Relaxed crystal structures

KGeH3 (P21/m), relaxed in r2SCAN:
{"group": "P2_1/m", "cell": {"a": 4.789, "b": 5.369, "c": 6.956, "beta": 110.13}, "sites": [["K", "2e", 0.1412, 0.25, 0.2529], ["Ge", "2e", 0.3817, 0.25, 0.8195], ["H", "2e", 0.7221, 0.25, 0.8363], ["H", "4f", 0.3018, 0.0345, 0.649]]}

KBe2H5 (P6mm), relaxed in r2SCAN:
{"group": "P6mm", "cell": {"a": 4.469, "c": 4.927}, "sites": [["K", "1a", 0, 0, 0], ["Be", "2b", "1/3", "2/3", 0.4695], ["H", "2b", "1/3", "2/3", 0.1908], ["H", "3c", 0.5, 0, 0.6119]]}

K2Be5H12 (P-4), relaxed in r2SCAN:
{"group": "P-4", "cell": {"a": 5.801, "c": 6.579}, "sites": [["K", "2g", 0, 0.5, 0.4171], ["Be", "1c", 0.5, 0.5, 0], ["Be", "4h", 0.2124, 0.1618, 0.1045], ["H", "4h", 0.3691, 0.3589, 0.1322], ["H", "4h", 0.2082, 1.0825, 0.3034], ["H", "4h", -0.007, 0.2777, 0.0571]]}

K2Be5H12 (Cm), relaxed in r2SCAN:
{"group": "Cm", "cell": {"a": 7.71, "b": 4.607, "c": 11.715, "beta": 98.34}, "sites": [["K", "2a", 0.3585, 0, 0.4341], ["K", "2a", 0.4518, 0, 0.8575], ["Be", "2a", 0.1619, 0, 0.0795], ["Be", "2a", 0.8397, 0, 0.0808], ["Be", "2a", 0.0401, 0, 0.2639], ["Be", "2a", 0.7419, 0, 0.6639], ["Be", "2a", 0.0763, 0, 0.6638], ["H", "2a", -0.0139, 0, 0.0146], ["H", "4b", 0.2395, 0.2503, 0.0279], ["H", "2a", 0.1879, 0, 0.1982], ["H", "2a", 0.8639, 0, 0.2001], ["H", "4b", 0.068, 0.2505, 0.3277], ["H", "2a", 0.8958, 0, 0.6034], ["H", "4b", 0.6463, 0.2499, 0.6057], ["H", "2a", 0.7674, 0, 0.7827], ["H", "2a", 0.1032, 0, 0.7827]]}

K2Be5H12 (C2), relaxed in r2SCAN:
{"group": "C2", "cell": {"a": 4.429, "b": 22.993, "c": 4.449, "beta": 117.62}, "sites": [["K", "2b", 0, 0.7035, 0.5], ["K", "2b", 0, 0.9175, 0.5], ["Be", "4c", 0.307, 0.034, 0.1814], ["Be", "2a", 0, 0.125, 0], ["Be", "4c", 0.1672, 0.3208, 0.8327], ["H", "2a", 0, 0.9976, 0], ["H", "2b", 0, 0.5011, 0.5], ["H", "2a", 0, 0.5253, 0], ["H", "4c", 0.2476, 0.0894, 0.2691], ["H", "4c", 0.8469, 0.1583, 0.1527], ["H", "2a", 0, 0.2904, 0], ["H", "2a", 0, 0.7912, 0], ["H", "2b", 0, 0.2914, 0.5], ["H", "4c", 0.1684, 0.3808, 0.8306]]}

K2Be5H12 (P1), no spin, relaxed in r2SCAN:
{"group": "P1", "cell": {"a": 4.488, "b": 4.505, "c": 11.259, "alpha": 93.05, "beta": 82.94, "gamma": 120.08}, "sites": [["K", "1a", 0.262, 0.527, 0.408], ["K", "1a", 0.1194, 0.5147, 0.8536], ["Be", "1a", 0.3708, 0.1652, 0.0747], ["Be", "1a", 0.7253, 0.8423, 0.0742], ["Be", "1a", 0.9963, -0.1437, 0.2336], ["Be", "1a", 0.853, 0.854, 0.6459], ["Be", "1a", 0.52, 0.1876, 0.6458], ["H", "1a", 0.0704, 1.0052, 0.0063], ["H", "1a", 0.5486, 0.5081, 0.0198], ["H", "1a", 0.5836, 0.0263, 0.02], ["H", "1a", 0.3097, 0.1795, 0.2005], ["H", "1a", 0.705, 0.8766, 0.1999], ["H", "1a", 1.0198, 0.5822, 0.1804], ["H", "1a", 0.9519, 0.8657, 0.3588], ["H", "1a", 0.7075, 0.5221, 0.5834], ["H", "1a", 0.2072, 1.0238, 0.5832], ["H", "1a", 0.7055, 0.0218, 0.5833], ["H", "1a", 0.8127, 0.8502, 0.7689], ["H", "1a", 0.4809, 0.1844, 0.7686]]}

K2Be5H12 (P1), relaxed in r2SCAN:
{"group": "P1", "cell": {"a": 4.488, "b": 4.506, "c": 11.259, "alpha": 93.05, "beta": 82.94, "gamma": 120.08}, "sites": [["K", "1a", 0.262, 0.527, 0.408], ["K", "1a", 0.1194, 0.5147, 0.8536], ["Be", "1a", 0.3708, 0.1652, 0.0747], ["Be", "1a", 0.7252, 0.8423, 0.0742], ["Be", "1a", 0.9963, 0.8564, 0.2335], ["Be", "1a", 0.853, 0.854, 0.6459], ["Be", "1a", 0.52, 0.1876, 0.6458], ["H", "1a", 0.0704, 0.0053, 0.0063], ["H", "1a", 0.5486, 0.5082, 0.0198], ["H", "1a", 0.5836, 0.0263, 0.02], ["H", "1a", 0.3097, 0.1796, 0.2005], ["H", "1a", 0.705, 0.8767, 0.1999], ["H", "1a", 0.0198, 0.5823, 0.1803], ["H", "1a", 0.9519, 0.8656, 0.3588], ["H", "1a", 0.7075, 0.5221, 0.5833], ["H", "1a", 0.2072, 0.0238, 0.5832], ["H", "1a", 0.7055, 0.0218, 0.5833], ["H", "1a", 0.8127, 0.8502, 0.7689], ["H", "1a", 0.4809, 0.1844, 0.7686]]}

KBe2H5 (C2), no spin, relaxed in r2SCAN:
{"group": "C2", "cell": {"a": 7.375, "b": 4.208, "c": 5.807, "beta": 91.42}, "sites": [["K", "2b", 0, 0.35, 0.5], ["Be", "4c", 0.8307, 0.8758, 0.0844], ["H", "4c", 0.8278, 0.842, 0.3236], ["H", "4c", 0.817, 0.2131, 0.0333], ["H", "2a", 0, 0.7561, 0]]}

K2Be5H12 (P1), no spin, relaxed in r2SCAN:
{"group": "P1", "cell": {"a": 4.473, "b": 4.337, "c": 12.473, "alpha": 90.47, "beta": 98.7, "gamma": 120.34}, "sites": [["K", "1a", 0.752, 0.247, 0.257], ["K", "1a", 0.3288, 0.0472, 0.7241], ["Be", "1a", -0.048, -0.063, -0.0041], ["Be", "1a", 0.422, 0.5259, 0.0674], ["Be", "1a", 0.0257, 0.4671, 0.9107], ["Be", "1a", 0.2315, 0.9617, 0.4444], ["Be", "1a", 0.5995, 0.6451, 0.5245], ["H", "1a", 0.3268, 0.161, 0.0398], ["H", "1a", 0.7992, 0.1512, 0.9572], ["H", "1a", 0.8064, 0.7414, 0.0865], ["H", "1a", 0.8705, 0.6923, 0.9017], ["H", "1a", 0.3504, 0.6857, -0.0226], ["H", "1a", 0.3288, 0.5676, 0.1658], ["H", "1a", 0.0564, 0.4021, 0.8043], ["H", "1a", 0.1255, 0.955, 0.333], ["H", "1a", 0.5457, 0.2935, 0.4928], ["H", "1a", 0.9619, 0.8957, 0.5082], ["H", "1a", 0.3384, 0.6916, 0.4529], ["H", "1a", 0.6038, 0.6877, 0.6362]]}

K2Be5H12 (P1), relaxed in r2SCAN:
{"group": "P1", "cell": {"a": 4.477, "b": 4.333, "c": 12.468, "alpha": 90.37, "beta": 98.74, "gamma": 120.27}, "sites": [["K", "1a", 0.752, 0.247, 0.257], ["K", "1a", 0.3246, 0.046, 0.7243], ["Be", "1a", 0.9521, 0.9372, 0.997], ["Be", "1a", 0.4209, 0.5256, 0.0675], ["Be", "1a", 0.0244, 0.4666, 0.9109], ["Be", "1a", 0.2283, 0.9579, 0.4447], ["Be", "1a", 0.5945, 0.6409, 0.5249], ["H", "1a", 0.3262, 0.1596, 0.0415], ["H", "1a", 0.8001, 0.1528, 0.9587], ["H", "1a", 0.8048, 0.7402, 0.0873], ["H", "1a", 0.8719, 0.6943, 0.9026], ["H", "1a", 0.3523, 0.683, 0.976], ["H", "1a", 0.326, 0.5694, 0.1654], ["H", "1a", 0.05, 0.3992, 0.8041], ["H", "1a", 0.127, 0.9565, 0.3332], ["H", "1a", 0.5397, 0.287, 0.4955], ["H", "1a", 0.9551, 0.8884, 0.5072], ["H", "1a", 0.3329, 0.6856, 0.4529], ["H", "1a", 0.6006, 0.6876, 0.6366]]}
